Relaxed structures: P-62m SrP(10-10) on I-42d CuInSe2(110)

2 cells of SrP(10-10) on 2 of CuInSe2(110), with [1-210] along [1-10]; the film is strained by +1.6% and −3.6% in the plane and +0.8% along its normal. The learned potential PET-MAD placed the film on the substrate, for up to three pairs of terminations. DFT then relaxed up to 6 Å on each side of the interface, with the rest of the substrate held and the rest of the film rigid, and the same atoms of each slab alone.

The interface (22 Cu, 22 In, 48 P, 44 Se and 48 Sr atoms), relaxed in r2SCAN+rVV10:
184
Lattice="4.7131 6.689 0 -9.4933 6.689 0 0 0 64" pbc="T T F"
Se -6.941 7.616 7.594
Se 0.162 7.616 7.594
Se -2.388 4.078 7.761
Se -4.778 10.767 7.761
In -9.012 6.515 8.466
In -1.908 6.515 8.466
Cu -6.826 9.763 8.482
Cu 0.277 9.763 8.482
Cu -6.184 6.815 9.703
Cu 0.919 6.815 9.703
Se -5.91 4.343 9.806
Se 1.193 4.343 9.806
In -1.187 3.265 9.908
In -3.577 9.954 9.908
Se -3.761 7.378 10.039
Se 3.342 7.378 10.039
Se -7.209 7.451 11.807
Se -0.106 7.451 11.807
In -4.744 3.377 11.93
In 2.359 3.377 11.93
Cu -2.399 6.683 11.914
Cu 4.705 6.683 11.914
Se -2.302 4.273 12.065
Se -4.692 10.962 12.065
Se -1.115 0.937 13.855
Se -3.506 7.626 13.855
Cu -1.195 3.345 13.979
In -5.942 6.689 13.979
In 1.161 6.689 13.979
Cu -3.585 10.034 13.979
Se 1.099 4.08 14.102
Se -1.291 10.769 14.102
Se -2.453 4.08 15.901
Se -4.843 10.769 15.901
In 0 0 16.024
Cu -4.747 3.344 16.024
Cu 2.357 3.344 16.024
In -2.39 6.689 16.024
Se -7.057 7.626 16.148
Se 0.046 7.626 16.148
Se -5.862 4.282 17.947
Se 1.241 4.282 17.947
In -1.195 3.345 18.07
Cu -5.942 6.689 18.07
Cu 1.161 6.689 18.07
In -3.585 10.034 18.07
Se -3.648 7.424 18.194
Se 3.455 7.424 18.194
Se -7.199 7.424 19.992
Se -0.096 7.424 19.992
Cu 0 0 20.116
In -4.747 3.344 20.116
In 2.357 3.344 20.116
Cu -2.39 6.689 20.116
Se -2.31 4.282 20.239
Se -4.701 10.971 20.239
Se -1.115 0.937 22.038
Se -3.506 7.626 22.038
Cu -1.195 3.345 22.161
In -5.942 6.689 22.161
In 1.161 6.689 22.161
Cu -3.585 10.034 22.161
Se 1.099 4.08 22.285
Se -1.291 10.769 22.285
Se -2.603 4.114 23.923
Cu -7.016 9.989 24.115
In -2.43 6.698 24.216
Se -4.729 10.708 24.157
In -4.812 13.301 24.221
Se -7.066 7.595 24.343
Se -0.018 7.647 24.33
Cu -0.152 10.043 24.294
In -0.928 3.147 25.629
Se 1.346 4.321 25.968
Se -5.78 4.312 26.304
Cu -5.994 6.733 26.346
Cu 0.974 6.706 26.324
Se 3.338 7.378 26.288
Se -3.64 7.487 26.431
In -3.547 10.119 26.434
Cu -1.664 6.685 27.436
Se -1.856 4.316 27.753
Se -7.54 7.625 27.949
In -4.225 3.445 28.275
In 1.193 3.46 28.543
Se 0.2 7.489 28.568
Se -4.429 10.662 28.819
Cu -7.898 5.931 29.604
Sr 2.844 5.92 30.27
Sr -5.927 8.512 30.436
Sr -1.16 5.248 30.492
Sr -2.057 9.347 30.584
P -4.251 4.293 30.662
P -1.127 2.052 30.762
P -8.864 7.56 30.848
P -6.06 5.55 30.953
P 0.657 5.951 32.839
P -1.214 7.218 32.849
Sr 1.359 8.899 32.847
P -5.941 10.559 32.834
P -4.117 9.238 32.895
Sr 0.714 2.925 32.989
Sr -4.093 6.214 33.006
Sr -3.414 12.22 33.026
Sr 2.816 5.947 35.033
Sr -1.914 9.28 35.051
P -1.205 2.238 35.245
P -4.076 4.224 35.247
P -5.952 5.583 35.245
P -8.823 7.568 35.247
Sr -1.123 5.387 35.408
Sr -5.87 8.731 35.408
Sr 1.233 8.73 37.43
Sr -3.514 12.075 37.43
P 1.152 5.582 37.592
P -1.719 7.568 37.591
P -3.595 8.927 37.592
P -6.466 10.913 37.591
Sr 0.462 2.6 37.759
Sr -4.285 5.945 37.759
P -1.72 2.562 39.934
P -3.554 3.9 39.936
Sr -0.956 5.605 39.935
P -6.467 5.907 39.934
Sr 3.002 6.173 39.935
P -8.301 7.244 39.936
Sr -5.702 8.95 39.935
Sr -1.745 9.518 39.935
Sr 0.463 2.6 42.111
Sr -4.284 5.945 42.111
P 1.151 5.583 42.276
P -1.719 7.568 42.279
P -3.595 8.927 42.276
P -6.466 10.913 42.279
Sr 1.233 8.731 42.439
Sr -3.513 12.076 42.439
Sr -1.124 5.386 44.461
Sr -5.87 8.73 44.461
P -1.205 2.238 44.624
P -4.076 4.224 44.623
P -5.951 5.582 44.624
P -8.822 7.568 44.623
Sr 2.818 5.945 44.791
Sr -1.929 9.29 44.791
Sr 0.645 2.829 46.966
P 0.636 5.907 46.965
Sr -4.101 6.173 46.966
P -1.198 7.244 46.967
Sr 1.401 8.95 46.967
P -4.11 9.251 46.965
P -5.944 10.589 46.967
Sr -3.346 12.294 46.967
Sr 2.819 5.945 49.142
Sr -1.927 9.289 49.142
P -1.205 2.238 49.308
P -4.076 4.224 49.31
P -5.952 5.583 49.308
P -8.823 7.568 49.31
Sr -1.123 5.387 49.47
Sr -5.87 8.731 49.47
Sr 1.233 8.73 51.493
Sr -3.514 12.075 51.493
P 1.152 5.582 51.655
P -1.719 7.568 51.654
P -3.595 8.927 51.655
P -6.466 10.913 51.654
Sr 0.462 2.6 51.822
Sr -4.285 5.945 51.822
Sr 3.007 6.203 53.927
Sr -1.739 9.547 53.927
Sr -0.957 5.619 53.999
Sr -5.704 8.963 53.999
P -1.712 2.587 54.091
P -3.559 3.886 54.095
P -6.459 5.931 54.091
P -8.306 7.23 54.095
Sr 0.553 2.726 56.177
P 3.01 4.278 56.203
P 1.194 5.555 56.211
Sr -4.193 6.07 56.177
P -1.737 7.623 56.203
P -3.553 8.9 56.211
Sr 1.037 8.445 56.428
Sr -3.71 11.79 56.428

The strained slab of P-62m SrP(10-10) alone (48 P and 48 Sr atoms), relaxed in r2SCAN+rVV10:
96
Lattice="4.7131 6.689 0 -9.4933 6.689 0 0 0 40.32" pbc="T T F"
Sr -1.275 5.083 7.191
Sr -6.022 8.428 7.191
P -1.122 2.197 7.389
P -4.045 4.255 7.391
P -5.869 5.541 7.389
P -8.791 7.6 7.391
Sr 2.966 6.063 7.459
Sr -1.781 9.408 7.459
P 0.68 5.912 9.512
P -1.156 7.204 9.512
P -4.066 9.256 9.512
P -5.902 10.549 9.512
Sr 1.448 8.951 9.599
Sr -3.298 12.295 9.599
Sr 0.692 2.833 9.675
Sr -4.055 6.178 9.675
Sr 2.865 5.928 11.757
Sr -1.882 9.272 11.757
P -1.164 2.217 11.953
P -4.035 4.203 11.956
P -5.911 5.562 11.953
P -8.781 7.548 11.956
Sr -1.082 5.366 12.116
Sr -5.829 8.71 12.116
Sr 1.274 8.71 14.138
Sr -3.473 12.054 14.138
P 1.193 5.562 14.3
P -1.678 7.547 14.299
P -3.554 8.906 14.3
P -6.425 10.892 14.299
Sr 0.503 2.58 14.467
Sr -4.244 5.924 14.467
P -1.679 2.541 16.642
P -3.513 3.879 16.644
Sr -0.915 5.584 16.644
P -6.426 5.886 16.642
Sr 3.043 6.153 16.643
P -8.26 7.224 16.644
Sr -5.661 8.929 16.644
Sr -1.704 9.497 16.643
Sr 0.504 2.579 18.819
Sr -4.243 5.924 18.819
P 1.192 5.562 18.985
P -1.678 7.548 18.987
P -3.554 8.906 18.985
P -6.425 10.892 18.987
Sr 1.275 8.71 19.147
Sr -3.472 12.055 19.147
Sr -1.082 5.365 21.169
Sr -5.829 8.71 21.169
P -1.164 2.217 21.332
P -4.034 4.203 21.331
P -5.91 5.562 21.332
P -8.781 7.547 21.331
Sr 2.859 5.924 21.499
Sr -1.887 9.269 21.499
Sr 0.686 2.808 23.674
P 0.678 5.886 23.674
Sr -4.06 6.153 23.674
P -1.156 7.224 23.675
Sr 1.442 8.929 23.675
P -4.069 9.23 23.674
P -5.903 10.568 23.675
Sr -3.305 12.273 23.675
Sr 2.861 5.924 25.85
Sr -1.886 9.268 25.85
P -1.164 2.217 26.016
P -4.035 4.203 26.018
P -5.911 5.562 26.016
P -8.781 7.548 26.018
Sr -1.082 5.366 26.179
Sr -5.829 8.71 26.179
Sr 1.274 8.71 28.201
Sr -3.473 12.054 28.201
P 1.193 5.562 28.363
P -1.678 7.547 28.362
P -3.554 8.906 28.363
P -6.425 10.892 28.362
Sr 0.503 2.58 28.53
Sr -4.244 5.924 28.53
Sr 3.048 6.182 30.635
Sr -1.698 9.526 30.635
Sr -0.916 5.598 30.707
Sr -5.663 8.942 30.707
P -1.671 2.566 30.799
P -3.518 3.865 30.803
P -6.418 5.911 30.799
P -8.265 7.209 30.803
Sr 0.595 2.705 32.885
P 1.235 5.535 32.919
Sr -4.152 6.05 32.885
P -1.696 7.602 32.911
P -3.511 8.879 32.919
P -6.442 10.947 32.911
Sr 1.078 8.425 33.136
Sr -3.669 11.769 33.136
